Relaxed structures from a DFT study of one Cl2 molecule in hydrogenated amorphous silicon carbide (SiC:H) with 42% H (modelled as Si40C44H60)

They can include metastable forms, forms that only their symmetry keeps from distorting, and reference structures, such as a clean host or a free molecule. Many lattices were held, and may come from another functional. Learned potentials proposed many of the starting structures, and made any amorphous part.

A cell of the film with one added Cl2 (44 C, 2 Cl, 60 H and 40 Si atoms), relaxed in r2SCAN+rVV10:
146
Lattice="10.943 0.0954 0.0464 0.0958 11.2304 -0.11 0.0471 -0.1086 11.5707" pbc="T T T"
Si 9.61 3.148 0.022
H 0.701 7.368 -0.006
C 7.875 3.978 0.061
Si 8.374 5.775 0.07
H 7.112 7.895 0.124
H 3.06 1.06 0.153
C 6.846 6.836 0.234
H 10.216 9.813 0.169
H 5.614 11.03 0.217
Si 4.006 4.33 0.371
C 10.982 10.539 0.465
Si 1.629 9.543 0.659
Si 3.026 6.858 0.825
C 1.367 7.702 0.794
H 2.764 3.812 1.022
H 10.578 5.963 1.136
C 4.44 8.036 1.178
H 10.662 11.051 1.376
H 6.04 1.266 1.544
C 6.994 1.801 1.468
C 9.557 5.912 1.532
Si 6.91 3.706 1.675
C 5.316 4.8 1.672
Si 5.791 6.724 1.746
H 0.893 7.434 1.739
Cl 8.676 9.485 1.737
H 0.325 2.842 1.796
C 10.169 2.958 1.806
H 2.919 5.916 1.977
H 9.382 6.862 2.042
H 2.941 11.165 1.972
C 2.51 10.177 2.177
H 7.58 1.405 2.311
H 9.813 2.045 2.3
Cl 6.772 9.912 2.41
H 4.836 4.495 2.611
Si 9.536 4.478 2.738
Si 3.806 8.943 2.664
H 10.557 8.304 2.903
H 1.802 10.308 3.004
H 7.645 7.539 3.057
C 7.766 4.192 3.315
H 4.658 1.042 3.395
C 6.679 7.134 3.4
H 3.098 7.841 3.403
H 9.31 0.062 3.837
H 7.795 3.275 3.931
H 10.467 4.736 3.876
C 4.967 9.635 3.931
H 0.154 10.823 3.943
H 4.607 5.542 4.01
C 10.608 8.047 3.958
H 2.198 1.417 4.103
H 10.385 6.987 4.08
H 0.706 8.096 4.241
H 5.304 2.721 4.338
H 7.526 0.504 4.436
Si 6.995 5.597 4.38
Si 5.092 0.195 4.532
C 10.117 10.949 4.483
Si 6.207 8.461 4.706
C 5.169 5.335 4.93
Si 9.642 9.231 5.023
H 2.651 3.679 5.096
C 6.774 0.611 5.222
H 9.226 5.776 5.238
H 2.447 9.01 5.329
H 2.898 6.637 5.388
H 6.792 1.656 5.534
Si 4.96 3.593 5.481
C 7.786 9.095 5.508
Si 3.847 9.484 5.512
Si 2.503 1.384 5.564
H 9.818 2.237 5.556
C 8.277 5.937 5.766
C 3.828 0.113 5.919
H 0.993 5.763 5.861
Si 10.151 0.871 6.05
C 3.123 3.159 5.96
H 0.28 4.174 6.092
Si 4.202 6.456 6.092
H 1.328 10.808 6.058
C 4.989 8.14 6.244
C 1.048 0.628 6.469
Si 7.425 10.717 6.513
C 0.807 4.985 6.609
Si 8.409 7.703 6.65
C 6.255 3.655 6.838
H 11.035 8.084 6.816
C 10.098 8.644 6.76
Si 7.929 4.555 7.063
H 6.492 2.66 7.226
H 9.969 3.063 7.31
Si 2.404 4.311 7.332
C 8.954 0.277 7.443
H 0.133 5.386 7.373
H 5.308 1.62 7.479
Si 4.534 0.392 7.596
C 3.798 5.554 7.685
C 5.985 10.385 7.817
C 9.118 3.297 7.956
H 1.384 7.104 7.984
Si 5.738 8.486 7.966
H 2.823 9.427 8.016
Si 9.929 9.989 8.107
Si 5.121 4.307 8.197
Si 1.387 0.647 8.294
C 7.462 7.757 8.272
H 0.538 1.777 8.717
H 9.575 3.903 8.747
Si 8.685 1.644 8.826
Si 7.726 5.963 8.828
C 3.229 0.867 8.914
C 1.685 7.325 9.011
C 0.54 10.445 8.986
C 2.146 3.678 9.094
Si 3.402 6.57 9.232
Si 1.895 9.171 9.19
Si 3.739 2.705 9.342
H 1.224 3.144 9.296
Si 8.196 9.152 9.421
C 6.268 4.938 9.504
C 4.848 7.766 9.501
Si 6.571 10.907 9.505
C 7.039 1.514 9.749
H 2.108 4.581 9.713
H 0.943 6.866 9.669
H 9.993 5.342 9.769
H 9.629 7.056 9.941
C 9.196 6.054 9.991
Si 6.538 3.286 10.399
Si 5.565 6.304 10.517
Si 3.477 0.046 10.613
C 9.552 1.47 10.582
Si 0.06 0.24 10.664
H 8.634 8.641 10.736
C 2.759 9.615 10.745
H 1.255 1.116 10.844
C 5.294 10.568 10.819
C 4.772 2.868 10.935
H 10.651 3.976 11.011
C 3.772 5.785 10.952
Si 4.482 8.874 11.006
Si 7.884 1.041 11.4
H 7.921 10.818 11.487
H 4.775 1.978 11.568

A cell of the film with one added Cl2 (44 C, 2 Cl, 60 H and 40 Si atoms), relaxed in r2SCAN+rVV10:
146
Lattice="11.5108 0.0147 0.3365 0.017 11.3964 0.351 0.337 0.3487 11.2962" pbc="T T T"
C 2.847 0.795 0.296
H 0.712 6.459 0.273
H 7.389 1.181 0.352
Si 1.073 1.455 0.438
H 10.157 3.798 0.434
H 8.97 6.158 0.598
H 6.704 7.895 0.565
C 4.348 3.631 0.726
C 8.002 0.453 0.931
C 11.114 0.312 1.012
Si 10.371 8.05 0.968
H 3.475 4.179 1.098
H 5.336 10.182 1.118
Si 9.566 1.458 1.233
H 6.974 5.342 1.375
C 9.456 6.546 1.503
H 4.952 3.315 1.582
Si 1.677 8.942 1.696
H 10.2 5.787 1.794
C 1.003 2.523 1.986
H 1.735 3.344 2.017
C 5.235 10.542 2.148
H 1.927 5.729 2.191
H 4.703 6.738 2.231
Si 6.72 0.163 2.312
Si 3.552 11.454 2.266
C 7.162 5.202 2.448
H 6.7 8.482 2.378
C 11.229 8.907 2.436
H 6.235 1.565 2.526
H 11.526 2.995 2.454
H 7.733 4.266 2.531
H 9.598 1.974 2.634
Si 2.316 7.076 2.691
H 8.291 9.009 2.786
H 6.198 5.049 2.925
Si 8.286 6.65 2.915
C 2.748 9.89 2.928
Si 11.002 10.68 2.876
H 3.741 2.28 3.122
C 4.184 7.246 3.059
C 7.482 8.334 3.129
Si 4.42 9.144 3.205
C 3.318 1.283 3.293
H 9.622 10.846 3.381
Si 1.467 1.475 3.538
H 11.41 4.982 3.777
C 0.619 11.173 4.026
H 3.797 0.88 4.194
H 4.109 4.87 4.167
C 1.233 7.732 4.182
Si 10.876 8.099 4.203
H 1.882 5.069 4.283
C 9.385 6.659 4.437
C 7.286 11.015 4.386
Si 1.801 9.705 4.498
H 8.319 11.331 4.533
H 0.465 3.36 4.618
Si 4.516 6.227 4.63
H 6.655 0.232 4.713
H 8.528 3.754 4.742
Si 6.924 9.203 4.733
H 6.453 4.836 4.841
H 9.982 2.77 4.942
Si 10.468 5.262 4.898
C 5.077 9.245 4.945
C 1.152 2.619 5.035
H 9.765 0.422 5.114
H 2.098 3.17 5.126
Si 1.605 6.209 5.183
C 9.491 3.691 5.266
C 6.276 5.813 5.302
H 4.811 8.272 5.387
H 4.572 0.301 5.828
Si 7.98 6.586 5.775
C 10.587 9.159 5.779
Si 10.999 11.036 5.775
C 3.209 6.614 6.039
Cl 4.411 2.944 6.125
H 5.968 5.534 6.322
C 7.567 8.307 6.286
C 11.486 5.921 6.384
C 2.526 9.817 6.4
Si 4.417 10.238 6.372
H 8.205 11.449 6.575
Si 0.587 2.125 6.771
Cl 6.397 2.906 6.795
H 3.462 5.871 6.812
Si 9.073 9.136 6.912
Si 11.406 7.782 6.98
Si 2.335 8.037 7.001
C 11.544 0.342 7.075
Si 9.227 3.821 7.089
C 8.443 5.528 7.349
H 8.144 2.807 7.543
H 5.427 7.058 7.539
C 8.456 10.87 7.468
H 1.738 4.553 7.625
Si 0.29 4.903 7.583
H 7.438 5.226 7.694
Si 6.392 8.163 7.75
H 3.808 0.451 7.916
C 5.488 9.78 7.896
Si 1.55 10.794 7.863
C 10.799 3.329 8.005
H 6.335 0.914 8.162
C 10.024 8.057 8.229
Si 9.975 11.373 8.429
C 2.866 0.359 8.475
Si 6.876 10.938 8.504
Si 2.172 2.106 8.592
H 4.228 3.634 8.659
Si 8.905 6.686 8.757
C 2.736 7.773 8.809
H 4.839 9.749 8.783
H 2.558 6.703 8.993
H 3.807 7.93 8.979
H 11.591 5.758 9.122
C 3.438 3.289 9.334
C 7.354 7.585 9.296
Si 10.443 9.406 9.442
C 0.672 10.047 9.407
C 9.911 0.852 9.687
H 2.873 4.178 9.657
Si 10.659 2.58 9.771
H 6.68 6.847 9.762
C 0.889 2.002 9.915
H 9.406 5.885 9.911
Si 1.727 8.695 10.093
C 7.248 10.537 10.269
H 5.548 1.935 10.484
H 11.535 6.976 10.495
H 4.817 11.03 10.451
Si 3.371 11.218 10.599
Si 7.752 8.8 10.679
H 6.382 10.91 10.815
Si 11.589 11.68 10.777
Si 4.247 2.559 10.884
C 0.555 7.546 10.923
C 9.541 9.358 11.108
Si 8.795 11.166 11.076
H 8.874 3.641 11.216
C 9.915 3.306 11.328
C 2.793 9.576 11.303
H 5.289 4.687 11.437
H 3.729 9.013 11.487

A cell of the film with one added Cl2 (44 C, 2 Cl, 60 H and 40 Si atoms), relaxed in r2SCAN+rVV10:
146
Lattice="11.2553 -0.079 0.1815 -0.0796 11.4437 -0.0946 0.1815 -0.0948 11.2771" pbc="T T T"
Si 0.413 6.768 0.031
C 0.77 2.984 0.053
H 6.093 7.763 0.116
C 2.006 5.84 0.275
C 6.609 2.818 0.388
C 1.681 0.097 0.614
H 9.586 5.574 0.576
H 1.777 8.862 0.647
H 2.76 6.411 0.819
H 3.237 3.522 0.886
Si 7.888 1.583 1.014
Si 1.903 4.16 0.983
H 4.34 10.094 0.988
C 9.356 2.813 1.095
H 4.447 1.672 1.224
H 6.385 3.507 1.217
Si 8.864 7.984 1.163
Si 11.007 11.255 1.21
H 7.599 5.809 1.299
C 10.731 7.649 1.549
Si 10.993 2.045 1.572
C 8.042 9.674 1.63
H 8.973 3.673 1.661
H 0 8.628 1.698
H 6.982 9.407 1.766
C 7.886 6.605 1.998
C 4.187 1.399 2.248
Si 2.362 0.741 2.271
H 6.96 6.996 2.425
H 10.718 6.984 2.425
H 5.404 10.353 2.538
Cl 3.093 8.163 2.666
C 7.397 0.952 2.783
C 0.86 1.873 2.832
H 4.018 4.166 2.753
C 1.486 4.644 2.773
H 0.441 5.005 2.753
H 8.458 6.148 2.817
H 2.101 5.512 3.03
C 10.436 10.808 2.993
Si 8.496 10.885 3.042
Si 5.539 0.329 3.056
Si 4.286 2.88 3.429
H 8.557 3.41 3.547
Cl 4.599 7.075 3.534
H 9.675 8.158 3.825
H 2.089 10.105 3.84
C 1.998 11.19 3.787
Si 1.435 3.196 3.922
Si 0.355 0.53 4.015
Si 7.541 2.412 3.961
Si 10.159 9.464 4.342
C 5.86 3.123 4.364
H 6.063 5.896 4.393
H 7.032 8.183 4.63
C 2.99 2.475 4.715
C 5.018 0.327 4.886
C 8.642 10.401 4.88
Si 3.143 0.598 5.133
H 9.782 4.702 5.119
H 3.284 5.423 5.184
H 5.194 10.783 5.18
Si 5.713 4.726 5.303
H 0.88 8.579 5.364
Si 5.854 1.788 5.736
C 7.8 1.858 5.736
Si 7.63 9.065 5.667
Si 0.089 3.101 5.755
H 10.227 6.648 5.802
C 11.206 9.011 5.837
C 10.954 1.094 5.936
C 3.941 4.967 5.936
Si 9.098 0.492 6.106
C 9.879 4.172 6.073
H 0.232 9.991 6.21
Si 3.229 3.282 6.354
H 4.408 8.299 6.553
H 6.233 10.945 6.636
Si 8.274 3.45 6.656
C 6.816 4.747 6.815
H 10.145 4.93 6.817
H 4.011 5.687 6.755
Si 10.217 7.706 6.842
C 6.566 9.937 6.832
C 2.561 0.272 6.949
H 2.504 8.999 6.896
C 1.46 3.085 7.111
C 8.416 8.1 7.147
C 4.782 2.364 7.189
Si 1.015 1.231 7.282
H 2.817 7.174 7.508
Si 5.242 8.988 7.568
Si 7.305 6.501 7.745
C 8.763 0.044 7.9
H 0.188 6.1 7.854
Si 2.628 10.101 7.864
H 8.653 2.936 7.995
H 1.24 3.625 8.042
Si 3.971 0.872 8.069
Si 5.776 3.692 8.113
Si 7.875 9.843 8.121
H 7.91 0.683 8.193
H 2.374 5.756 8.387
C 10.979 6.957 8.405
H 10.468 9.779 8.441
C 4.396 10.487 8.392
C 2.731 6.789 8.532
H 9.572 0.342 8.556
C 5.924 7.525 8.644
H 8.405 4.483 8.734
H 6.76 2.917 8.906
C 0.485 0.858 9.068
C 8.207 5.503 9.057
H 3.015 2.67 9.187
Si 4.459 6.543 9.318
Si 1.204 7.703 9.254
H 10.829 1.359 9.444
C 4.809 4.703 9.363
C 1.592 9.568 9.365
H 3.835 4.229 9.51
Si 11.253 10.454 9.508
C 3.297 1.702 9.626
H 10.135 3.07 9.589
Si 9.685 6.355 9.693
C 7.168 9.95 9.927
H 7.577 5.418 9.957
Si 5.365 10.608 9.992
H 9.285 8.613 10.083
Si 7.008 8.116 10.182
H 4.101 1.941 10.327
H 5.333 4.526 10.315
H 5.596 0.593 10.429
Si 1.694 1.372 10.502
H 2.546 5.638 10.528
C 8.816 7.746 10.543
H 4.358 6.931 10.736
H 7.277 3.307 10.878
Si 10.571 3.522 10.938
C 10.495 5.357 11.038
Si 2.441 9.883 11.058
C 10.267 10.354 11.079
H 4.49 8.664 11.156
C 4.295 9.742 11.225
H 5.852 2.35 11.265
H 10.421 9.291 11.293
Si 8.377 10.654 11.3

A cell of the film with one added Cl2 (44 C, 2 Cl, 60 H and 40 Si atoms), relaxed in r2SCAN+rVV10:
146
Lattice="11.2553 -0.079 0.1815 -0.0796 11.4437 -0.0946 0.1815 -0.0948 11.2771" pbc="T T T"
C 0.822 2.988 0.008
Si 0.37 6.782 0.011
H 6.075 7.666 0.085
C 1.989 5.9 0.285
H 7.187 4.062 0.52
H 9.549 5.567 0.533
C 1.696 0.067 0.568
H 1.599 8.85 0.659
H 3.319 3.597 0.789
Si 1.956 4.18 0.925
H 2.697 6.482 0.886
H 4.265 9.602 0.972
H 4.518 1.651 1.199
Si 7.894 1.794 1.234
C 9.483 2.852 1.206
Si 8.834 8.012 1.157
Si 11.019 11.239 1.178
H 5.786 3.414 1.384
C 6.879 3.444 1.367
H 7.571 5.875 1.398
Si 11.088 2.023 1.549
C 10.684 7.626 1.547
C 8.033 9.707 1.611
H 9.251 3.737 1.811
H 6.978 9.441 1.771
H 11.22 8.499 1.922
C 7.814 6.716 2.051
Si 2.413 0.698 2.222
C 4.228 1.374 2.216
H 7.202 3.982 2.264
H 10.64 6.92 2.39
H 6.862 7.124 2.401
H 5.421 10.346 2.478
C 1.546 4.606 2.733
H 0.501 4.97 2.712
C 0.939 1.828 2.797
H 4.052 4.133 2.767
C 7.438 0.92 2.864
H 8.341 6.323 2.93
Si 5.571 0.307 3.046
H 2.158 5.473 3.005
C 10.457 10.786 2.963
Si 8.52 10.874 3.026
Si 4.326 2.832 3.418
H 8.647 3.314 3.65
C 2.054 11.124 3.735
H 9.686 8.133 3.802
H 2.152 10.033 3.765
Si 1.489 3.156 3.882
Si 0.41 0.484 3.966
Si 7.572 2.366 4.026
H 5.953 5.823 4.097
Si 10.171 9.437 4.313
C 5.887 3.07 4.368
H 6.954 8.216 4.619
C 3.021 2.421 4.687
C 8.656 10.372 4.843
C 5.045 0.283 4.871
H 9.84 4.683 5.021
H 3.26 5.351 5.013
Si 3.173 0.548 5.108
Si 5.716 4.775 5.123
H 5.221 10.738 5.161
H 0.882 8.556 5.367
Si 7.605 9.082 5.644
Si 5.867 1.753 5.735
Si 0.12 3.081 5.7
C 7.819 1.819 5.788
C 3.931 4.967 5.796
H 10.2 6.641 5.769
C 11.205 8.993 5.818
C 11 1.069 5.879
Si 9.163 0.449 6.034
C 9.911 4.16 5.98
H 0.224 9.973 6.194
Si 3.255 3.271 6.301
H 4.405 8.331 6.515
Si 8.285 3.493 6.59
C 6.825 4.848 6.624
H 3.957 5.739 6.571
H 10.185 4.922 6.719
H 6.238 10.97 6.672
Si 10.195 7.696 6.81
C 6.56 9.953 6.834
C 2.587 0.256 6.928
H 2.487 9.013 6.886
C 1.485 3.073 7.069
C 8.394 8.093 7.103
Si 1.042 1.222 7.245
C 4.805 2.357 7.157
H 2.766 7.298 7.494
Si 5.23 8.999 7.556
Si 7.3 6.513 7.654
C 8.867 -0.113 7.807
H 7.979 0.564 7.789
H 0.165 6.099 7.832
H 8.704 3.055 7.939
Si 5.741 3.841 7.896
Si 2.612 10.099 7.871
H 1.269 3.612 8.002
Si 3.981 0.874 8.066
Si 7.863 9.766 8.118
H 2.332 5.852 8.316
C 10.948 6.956 8.374
H 10.436 9.751 8.431
C 4.376 10.463 8.439
H 9.572 0.319 8.503
C 2.683 6.877 8.504
H 8.461 4.531 8.611
C 5.918 7.514 8.598
H 6.854 3.482 8.728
H 3.539 4.357 8.795
C 0.447 0.859 9.013
C 4.552 4.711 9.011
C 8.208 5.526 8.967
Cl 7.205 1.28 9.238
Si 4.423 6.539 9.215
Si 1.145 7.725 9.23
C 1.536 9.574 9.347
H 10.799 1.378 9.369
Si 11.209 10.463 9.482
H 3.456 2.647 9.604
C 3.323 1.566 9.672
H 10.068 3.008 9.669
Si 9.666 6.35 9.663
H 7.546 5.364 9.834
C 7.14 9.884 9.941
H 4.789 4.33 10.01
H 9.256 8.6 10.079
Si 5.276 10.367 10.089
Si 7.002 8.052 10.175
Si 1.668 1.353 10.436
H 3.995 1.247 10.465
Cl 6.042 2.327 10.482
C 8.809 7.722 10.543
H 2.586 5.762 10.556
H 4.443 6.692 10.678
H 5.374 0.172 10.943
Si 10.588 3.516 10.967
C 10.474 5.348 11.008
H 4.196 8.281 11.029
Si 2.364 9.799 11.053
C 10.219 10.395 11.053
C 4.176 9.362 11.193
H 10.343 9.326 11.258
Si 8.318 10.709 11.305
